Relaxed structures: amorphous Sb28Ga13Se59

A learned potential made each cell by melting and quenching, and DFT then relaxed it at 0 K.

A cell of the glass, with its volume free (Ga13Sb27Se58), relaxed in r2SCAN+rVV10:
98
Lattice="14.235 0 0 0 14.235 0 0 0 14.235" pbc="T T T"
Se 5.807 11.762 0.011
Sb 11.062 2.635 0.092
Sb 13.812 13.305 0.195
Se 1.913 5.235 0.404
Se 2.106 9.102 0.61
Sb 6.684 9.33 0.592
Sb 2.153 2.651 0.672
Se 8.225 6.635 0.696
Sb 8.353 12.87 1.229
Se 12.807 7.954 1.486
Se 5.211 0.848 1.761
Se 6 4.602 1.894
Se 14.152 2.171 1.982
Sb 13.101 5.308 1.953
Se 8.863 10.348 1.96
Sb 4.347 11.602 2.232
Sb 3.577 5.779 2.414
Se 10.766 13.573 2.513
Se 0.147 12.41 2.562
Se 8.575 1.772 2.843
Sb 0.612 9.039 2.775
Se 10.609 4.794 2.933
Se 5.182 9.246 2.956
Sb 6.421 13.407 3.348
Sb 6.093 2.606 3.504
Se 3.155 3.463 3.576
Sb 10.241 7.469 3.589
Sb 12.038 11.628 3.585
Se 1.193 6.745 3.906
Sb 2.493 14.028 4.16
Sb 0.637 3.235 4.414
Sb 7.56 10.514 4.428
Se 8.041 6.593 4.747
Sb 9.645 1.003 5.031
Se 2.224 11.554 5.018
Se 4.806 6.467 5.349
Se 12.083 6.943 5.407
Se 9.871 9.694 5.416
Se 12.086 2.662 5.502
Se 0.852 1.044 5.727
Se 8.425 12.858 5.718
Sb 10.554 4.809 5.767
Se 4.421 0.122 5.926
Ga 2.516 6.651 5.941
Se 12.569 12.515 6.019
Se 8.056 2.645 6.377
Ga 8.412 8.091 6.594
Se 1.682 4.73 7.022
Sb 3.923 12.057 6.973
Ga 10.431 12.601 7.078
Se 6.562 9.548 7.201
Ga 4.969 7.78 7.306
Se 2.61 8.567 7.555
Ga 11.937 2.218 7.904
Sb 11.494 8.925 8.23
Ga 8.117 1.287 8.325
Se 9.516 7.321 8.516
Se 6.501 13.812 8.469
Se 10.44 0.382 8.575
Se 2.051 12.985 8.567
Se 10.831 4.201 8.728
Ga 3.331 4.617 8.729
Se 13.574 6.797 8.662
Se 9.79 11.05 8.83
Se 5.468 5.961 8.914
Se 14.035 2.393 9.02
Sb 0.347 11.095 8.956
Se 3.879 2.383 9.185
Ga 1.415 7.658 9.555
Sb 13.005 4.514 10.106
Se 7.783 2.873 10.171
Se 13.245 12.898 10.17
Se 2.271 5.727 10.746
Se 5.091 11.295 10.719
Se 11.998 9.108 10.809
Sb 6.632 9.247 10.781
Ga 6.349 13.329 10.758
Ga 5.461 2.57 10.92
Se 1.645 9.687 10.958
Sb 11.163 11.568 11.129
Ga 4.627 6.242 11.211
Se 8.953 5.976 11.43
Sb 2.305 0.371 11.648
Ga 8.933 1.552 11.865
Se 11.332 1.717 11.924
Se 8.384 13.485 11.957
Se 4.949 0.609 12.298
Se 4.843 8.253 12.424
Se 1.053 2.447 12.517
Se 5.333 4.388 12.602
Se 8.478 9.935 12.585
Sb 0.108 8.853 13.138
Ga 7.694 5.007 13.195
Sb 9.87 7.653 13.15
Se 12.829 10.939 13.655
Se 12.049 4.989 13.806
Se 2.101 13.168 13.886
Se 8.384 2.787 13.967

A cell of the glass, with its volume free (Ga13Sb29Se60), relaxed in r2SCAN+rVV10:
102
Lattice="14.4491 0 0 0 14.4491 0 0 0 14.4491" pbc="T T T"
Ga 13.012 2.244 0.338
Se 3.015 3.15 0.299
Se 6.582 2.454 0.55
Se 2.075 7.277 0.46
Se 11.02 7.851 0.539
Se 7.746 9.38 0.508
Se 11.185 3.86 0.56
Ga 12.763 9.629 0.66
Se 4.9 11.418 0.73
Se 11.171 11.502 0.651
Sb 5.612 14.438 0.677
Sb 1.077 4.514 1.342
Se 5.511 6.59 1.584
Ga 9.819 9.715 1.593
Ga 12.129 13.494 1.83
Sb 8.885 1.093 2.136
Sb 4.741 3.337 2.206
Se 7.448 13.32 2.378
Se 14.441 13.272 2.395
Se 14.147 2.36 2.505
Ga 3.266 6.819 2.523
Se 12.865 6.152 2.723
Se 13.987 9.43 2.725
Se 4.144 0.926 3.128
Se 9.062 5.778 3.117
Sb 12.035 3.798 3.345
Sb 5.648 9.156 3.264
Se 10.892 0.161 3.51
Se 2.318 4.882 3.63
Se 9.893 9.906 3.959
Se 3.289 8.631 4.055
Se 7.932 2.231 4.326
Ga 12.395 9.89 4.429
Sb 7.024 5.166 4.57
Se 4.923 11.556 4.552
Sb 14.367 6.742 4.787
Ga 6.709 13.221 4.782
Sb 0.068 13.307 4.967
Sb 9.553 7.505 5.175
Sb 5.698 1.145 5.277
Se 6.791 7.833 5.363
Se 12.328 12.051 5.483
Se 13.219 4.562 5.856
Se 12.467 8.083 6.032
Se 8.719 12.68 5.987
Se 13.076 0.815 6.242
Se 2.222 2.277 6.2
Se 8.697 4.858 6.588
Se 1.272 10.649 6.601
Ga 3.593 11.343 6.599
Sb 7.546 10.718 7.218
Sb 14.43 2.713 7.359
Sb 9.791 1.247 7.464
Se 9.76 9.379 7.629
Se 4.966 4.654 7.687
Se 1.532 6.806 7.655
Se 4.032 13.382 7.776
Se 7.273 1.511 8.134
Se 4.439 9.647 8.189
Sb 3.799 2.394 8.315
Se 10.771 3.424 8.648
Sb 1.802 9.255 8.713
Sb 7.341 4.206 8.76
Sb 14.439 13.271 8.827
Sb 11.678 12.231 8.904
Se 6.89 7.173 9.343
Ga 5.052 11.838 9.306
Sb 14.025 6.346 9.412
Se 13.019 8.799 9.389
Sb 9.468 7.622 9.604
Se 7.409 11.735 9.564
Se 10.392 14.376 9.631
Se 2.113 3.474 10.02
Sb 3.199 5.839 10.209
Se 14.024 0.602 10.724
Se 0.925 11.624 10.667
Sb 7.434 0.401 11.103
Sb 11.041 2.675 11.137
Sb 3.22 14.383 11.245
Ga 13.46 10.115 11.329
Se 11.455 5.323 11.421
Se 9.414 9.424 11.431
Se 1.046 6.674 11.522
Se 11.76 11.853 11.516
Se 4.252 12.027 11.556
Se 5.177 1.616 11.678
Ga 6.446 6.836 11.722
Se 8.536 2.647 11.931
Se 4.711 5.163 12.349
Se 5.015 8.692 12.391
Sb 13.952 13.263 12.605
Se 14.328 3.235 13.051
Se 8.19 5.976 13.055
Sb 6.532 11.115 13.074
Ga 9.15 8.082 13.377
Se 14.341 9.404 13.379
Se 7.723 13.656 13.534
Sb 12.9 5.371 13.56
Se 2.277 14.124 13.781
Ga 4.253 7.021 13.971
Se 11.972 0.229 14.09
Sb 2.447 11.568 14.368

A cell of the glass, with its volume free (Ga13Sb27Se58), relaxed in r2SCAN+rVV10:
98
Lattice="14.3165 0 0 0 14.3165 0 0 0 14.3165" pbc="T T T"
Sb 11.058 6.644 0.093
Se 7.917 7.875 0.191
Se 2.461 4.653 0.282
Se 13.393 5.46 0.265
Ga 4.342 6.218 0.268
Sb 6.248 9.91 0.68
Se 9.97 4.346 0.837
Se 0.535 8.226 1.249
Se 4.483 12.646 1.206
Sb 2.421 10.003 1.392
Sb 6.509 14.216 1.524
Se 4.765 2.053 1.677
Sb 6.858 3.683 1.715
Se 8.112 11.394 1.828
Se 13.16 1.895 1.916
Sb 12.743 9.666 1.857
Se 4.802 7.252 2.353
Sb 0.373 13.643 2.384
Se 11.173 7.715 2.452
Se 9.452 1.574 2.941
Sb 0.93 3.179 3.155
Sb 10.857 3.749 3.361
Se 1.739 11.511 3.439
Se 2.187 0.842 3.489
Sb 5.736 5.418 3.888
Se 9.035 5.478 4.119
Se 6.28 14.051 4.165
Se 0.057 6.29 4.345
Sb 7.295 11.537 4.315
Se 13.071 13.445 4.403
Se 3.4 4.237 4.527
Se 9.76 12.181 4.76
Se 6.991 8.195 5.075
Sb 13.872 11.104 5.216
Ga 2.279 6.261 5.297
Sb 8.792 0.962 5.365
Se 3.127 8.478 5.441
Se 14.188 2.657 5.604
Se 10.875 8.569 5.857
Se 6.959 2.947 6.096
Se 3.813 12.317 6.164
Ga 8.934 4.427 6.253
Ga 14.06 5.026 6.322
Se 10.629 2.709 6.365
Sb 2.161 1.605 6.653
Ga 10.212 10.825 6.713
Ga 8.64 8.228 6.786
Sb 5.152 8.362 7.043
Sb 1.605 11.567 7.298
Se 5.149 5.788 7.484
Se 12.223 11.877 7.522
Se 1.783 5.361 7.609
Se 0.57 13.997 7.57
Se 12.134 5.277 7.656
Se 14.209 8.699 7.725
Ga 12.002 7.646 7.846
Se 8.982 6.117 8.051
Se 8.334 10.261 8.064
Ga 6.857 1.971 8.332
Sb 5.101 12.789 8.415
Se 8.592 0.26 8.477
Se 4.718 0.997 8.613
Ga 6.87 5.672 9.107
Ga 1.254 7.209 9.093
Se 1.808 2.514 9.17
Ga 12.832 10.198 9.195
Se 12.343 1.078 9.627
Se 3.022 8.67 9.628
Sb 10.029 2.583 9.88
Se 11.319 8.541 9.941
Sb 13.431 3.954 10.113
Se 3.097 12.493 10.053
Sb 1.262 0.171 10.224
Se 7.148 3.517 10.178
Se 6.508 7.629 10.509
Se 13.938 11.566 10.829
Se 10.348 12.098 10.784
Sb 8.149 13.524 10.849
Se 3.696 4.877 10.956
Se 0.072 6.366 11.098
Ga 4.149 7.233 11.17
Se 11.152 4.499 11.397
Sb 11.853 13.943 11.736
Se 9.517 1.14 12.125
Sb 8.365 8.76 12.157
Se 0.336 2.859 12.25
Ga 1.719 4.923 12.292
Sb 0.085 9.676 12.647
Se 6.867 10.83 12.591
Se 6.171 0.653 12.762
Sb 4.292 13.114 12.859
Se 2.424 0.564 13.072
Sb 4.323 2.682 13.338
Se 3.77 8.169 13.324
Se 12.003 9.98 13.685
Se 6.218 4.849 13.789
Sb 12.402 3.176 13.907
Se 1.41 11.562 13.864

A cell of the glass, with its volume free (Ga13Sb29Se60), relaxed in r2SCAN+rVV10:
102
Lattice="14.3638 0 0 0 14.3638 0 0 0 14.3638" pbc="T T T"
Se 5.389 2.978 0.082
Ga 12.667 7.927 0.281
Sb 5.937 9.141 0.368
Sb 10.019 10.911 0.417
Sb 3.741 13.456 0.766
Se 8.548 1.748 1.119
Se 9.891 5.68 1.142
Se 5.565 6.65 1.052
Se 2.874 10.998 1.385
Se 13.6 6.064 1.509
Se 11.221 13.556 1.478
Sb 0.256 11.295 1.577
Sb 1.406 7.509 1.74
Sb 13.666 0.616 1.8
Se 2.083 2.02 1.937
Sb 3.5 4.248 1.889
Se 11.416 9.189 1.967
Se 7.771 12.24 2.333
Ga 9.558 3.703 2.442
Ga 9.085 14.21 2.607
Ga 9.923 7.328 2.876
Se 4.79 14.006 3.155
Se 11.649 2.868 3.281
Se 7.905 8.587 3.361
Se 0.364 13.395 3.538
Se 0.321 9.095 3.586
Sb 4.733 11.074 3.773
Se 4.395 8.373 3.937
Se 1.994 5.697 3.981
Se 7.882 4.131 4.059
Ga 8.44 10.815 4.123
Sb 2.672 0.886 4.233
Sb 13.864 5.046 4.566
Se 4.528 2.946 4.718
Se 8.671 0.536 4.847
Se 10.682 11.368 4.782
Se 10.902 6.742 5.008
Ga 10.63 1.935 5.22
Se 0.205 2.616 5.221
Sb 2.229 8.832 5.416
Se 2.79 11.393 5.49
Ga 9.281 5.067 5.738
Se 6.63 11.212 5.778
Se 12.053 0.045 6.048
Sb 6.527 8.49 6.142
Sb 3.799 4.714 6.515
Sb 9.862 12.984 6.656
Sb 6.3 2.064 6.813
Sb 11.123 9.072 6.986
Se 4.797 14.274 7
Se 10.418 3.359 7.081
Se 14.134 5.541 7.307
Se 7.54 5.762 7.257
Se 0.891 0.157 7.401
Se 14.336 9.35 7.387
Sb 1.386 3.43 7.567
Sb 13.653 11.788 7.725
Se 8.538 9.374 7.85
Sb 13.043 1.694 7.979
Se 4.82 8.458 8.307
Se 4.889 3.391 8.53
Se 8.129 0.654 8.685
Ga 8.848 7.061 8.727
Se 11.241 11.303 8.691
Sb 1.584 6.896 8.849
Se 11.251 7.128 8.762
Sb 3.881 10.734 8.967
Ga 6.003 13.987 8.998
Sb 1.954 14.003 9.699
Se 11.426 0.553 9.764
Se 12.326 4.31 10.041
Se 6.136 11.759 9.993
Se 1.855 4.668 10.189
Se 0.263 12.001 10.171
Se 0.001 7.71 10.675
Se 8.002 6.926 10.936
Se 5.49 0.874 11.116
Ga 7.998 1.083 11.128
Se 0.607 1.374 11.118
Ga 11.061 2.625 11.142
Sb 11.463 9.111 11.064
Sb 8.538 9.394 11.343
Se 8.805 3.27 11.49
Se 5.109 5.353 11.597
Sb 2.906 9.907 11.667
Sb 13.816 5.432 11.837
Sb 13.09 14.081 11.907
Ga 5.242 12.96 11.971
Se 5.292 9.08 12.211
Se 2.905 12.462 12.232
Se 9.172 13.702 12.319
Sb 3.568 3.533 12.508
Se 11.539 6.98 12.72
Se 11.84 10.999 12.953
Se 12.106 1.943 13.284
Sb 6.746 5.134 13.607
Se 8.502 8.731 13.922
Ga 10.18 0.647 14.051
Se 0.332 9.108 14.087
Se 2.023 4.868 14.178
Se 6.063 12.721 14.166
Se 0.357 13.538 14.249

A cell of the glass, with its volume free (Ga13Sb27Se58), relaxed in r2SCAN+rVV10:
98
Lattice="14.2543 0 0 0 14.2543 0 0 0 14.2543" pbc="T T T"
Se 4.563 5.978 0.208
Se 6.98 12.65 0.203
Sb 9.239 11.333 0.359
Sb 10.428 3.672 0.741
Ga 2.212 9.848 0.673
Se 8.705 5.645 0.753
Sb 6.458 4.034 0.865
Se 8.55 1.843 1.044
Se 0.939 7.797 1.113
Se 0.039 0.098 1.305
Ga 0.226 12.026 1.355
Se 7.435 8.496 1.642
Se 3.707 2.742 1.72
Ga 5.551 7.046 2.117
Se 12.606 10.663 2.147
Sb 3.748 0.176 2.167
Se 2.236 11.371 2.652
Sb 13.215 3.271 2.829
Se 11.564 7.158 2.764
Ga 13.548 8.506 2.796
Sb 6.285 10.512 2.861
Se 8.893 11.526 2.921
Se 6.125 14.162 3.208
Se 4.068 8.47 3.315
Se 6.314 5.139 3.4
Se 11.249 13.827 3.634
Sb 13.649 0.57 3.773
Se 10.825 3.526 3.849
Ga 4.183 3.932 3.817
Se 2.39 5.48 4.076
Sb 9.324 8.65 4.067
Ga 12.152 11.746 4.3
Se 2.678 0.214 4.544
Ga 11.388 5.703 4.769
Ga 1.606 10.507 4.823
Se 0.477 8.34 4.885
Sb 0.662 3.848 5.179
Se 7.038 9.772 5.357
Ga 4.912 8.502 5.541
Sb 5.101 0.319 5.564
Se 8.606 0.954 5.727
Se 10.92 10.208 5.7
Se 5.19 2.867 5.754
Se 9.379 6.584 5.846
Se 14.08 11.821 5.899
Se 13.24 5.532 6.249
Se 3.564 10.453 6.324
Ga 13.172 9.528 6.376
Sb 11.536 1.302 6.67
Se 5.313 6.463 6.726
Se 14.09 1.371 7.34
Sb 8.236 3.035 7.352
Se 2.693 3.484 7.839
Sb 8.469 13.515 7.763
Se 1.828 7.413 7.919
Se 10.698 3.249 8.151
Ga 3.534 5.722 8.247
Se 11.021 13.45 8.177
Ga 2.778 9.602 8.534
Sb 10.444 6.989 8.58
Se 12.775 8.877 8.614
Se 9.091 9.25 8.748
Se 3.639 13.964 8.833
Se 7.743 1.284 9.293
Se 8.313 5.441 9.342
Se 1.079 11.111 9.25
Sb 0.699 2.722 9.404
Sb 6.41 7.531 9.378
Ga 0.069 7.288 9.563
Sb 4.709 1.758 9.999
Se 13.478 5.047 10.034
Se 4.639 9.699 9.988
Se 4.716 5.699 10.307
Se 8.536 12.446 10.787
Sb 2.59 12.497 10.77
Se 11.964 11.067 11.129
Se 0.554 14.086 11.149
Se 11.138 7.383 11.307
Sb 9.759 9.639 11.268
Se 2.907 3.037 11.572
Sb 10.932 13.373 11.62
Se 0.98 8.027 11.681
Sb 8.707 5.533 12.048
Sb 6.177 12.313 12.031
Se 6.963 8.007 12.072
Se 10.422 3.333 12.209
Se 6.713 3.669 12.204
Se 5.336 0.506 12.323
Sb 4.356 7.915 12.41
Sb 0.435 4.901 12.504
Sb 8.355 1.672 12.642
Sb 1.743 1.197 13.023
Se 13.798 2.554 13.16
Sb 13.319 8.343 13.389
Se 0.75 11.107 13.484
Se 12.766 5.768 13.947
Se 4.454 9.904 14.178
Se 10.807 13.355 14.234

A cell of the glass, with its volume free (Ga13Sb29Se60), relaxed in r2SCAN+rVV10:
102
Lattice="14.4471 0 0 0 14.4471 0 0 0 14.4471" pbc="T T T"
Sb 0.439 1.847 0.006
Ga 1.669 13.075 0.151
Sb 1.605 6.551 0.276
Se 7.288 3.644 0.501
Sb 4.285 1.515 0.604
Sb 13.202 9.905 1.01
Sb 9.345 12.822 1.089
Se 1.222 10.825 1.257
Sb 5.324 13.028 1.308
Se 2.119 0.494 1.706
Se 12.915 2.21 1.679
Se 8.523 10.329 1.877
Sb 5.885 10.015 2.018
Se 2.912 7.76 2.307
Se 12.079 11.865 2.339
Sb 4.171 5.025 2.508
Se 6.69 6.567 2.476
Se 13.447 7.752 2.461
Sb 9.095 5.377 2.707
Sb 7.504 1.677 2.767
Se 1.633 4.037 2.828
Se 4.929 2.329 3.032
Ga 1.331 11.622 3.525
Se 12.073 4.673 3.807
Ga 1.03 7.916 3.811
Se 3.615 12.273 3.899
Se 0.235 13.767 4.107
Se 6.854 13.996 4.194
Se 11.141 0.545 4.392
Se 9.348 7.333 4.402
Se 8.361 3.43 4.514
Sb 11.837 10.953 4.79
Se 0.566 9.98 5.079
Sb 2.08 4.052 5.325
Se 4.656 5.047 5.297
Sb 11.759 6.894 5.256
Se 9.345 11.54 5.286
Sb 2.632 14.147 5.376
Sb 11.236 2.942 5.614
Se 4.279 9.151 5.676
Se 1.202 6.528 5.893
Sb 12.692 13.569 5.88
Se 13.954 2.601 6.105
Ga 3.693 6.969 6.321
Sb 7.576 0.167 6.633
Ga 2.442 10.156 6.776
Se 5.342 1.463 7.151
Se 6.641 12.242 7.304
Se 11.652 9.419 7.445
Se 2.372 12.525 7.37
Se 11.149 5.646 7.469
Se 7.646 8.448 7.462
Sb 9.217 10.718 7.77
Se 7.799 4.712 8.138
Ga 9.197 6.767 8.375
Se 2.404 3.049 8.518
Sb 14.176 3.096 8.632
Se 1.288 9.136 8.617
Se 4.148 6.663 8.715
Se 11.187 2.425 8.879
Se 14.075 0.555 9.292
Ga 5.82 8.465 9.273
Sb 0.024 11.288 9.275
Ga 5.806 1.384 9.472
Ga 12.046 8.507 9.584
Ga 6.038 12.034 9.642
Se 8.132 1.008 9.747
Ga 9.038 3.222 9.67
Ga 6.023 5.373 9.663
Se 4.444 10.303 9.698
Se 11.154 12.855 9.718
Se 13.829 6.742 9.791
Sb 2.465 14.29 9.975
Se 10.023 7.586 10.532
Sb 11.94 0.769 10.784
Se 7.884 10.968 10.822
Se 5.061 13.95 10.818
Se 5.317 3.389 10.919
Sb 2.689 3.734 11.024
Se 6.657 7.15 11.102
Se 1.682 12.117 11.126
Sb 11.875 5.488 11.173
Se 13.052 10.058 11.211
Sb 9.337 12.929 11.603
Se 8.964 4.229 11.832
Ga 14.225 7.973 11.918
Se 2.428 1.408 12.125
Se 13.251 3.171 12.327
Se 1.887 8.371 12.876
Sb 7.953 2.094 12.974
Se 12.581 6.846 13.271
Se 10.701 11.729 13.569
Se 14.101 13.927 13.669
Sb 8.404 9.48 13.768
Se 3.762 12.284 13.789
Se 10.212 1.18 13.915
Se 5.732 9.071 14.042
Se 7.281 13.295 13.982
Se 3.717 5.18 14.135
Sb 11.529 3.403 14.325
Sb 6.63 6.331 14.267
Se 9.222 7.087 14.309
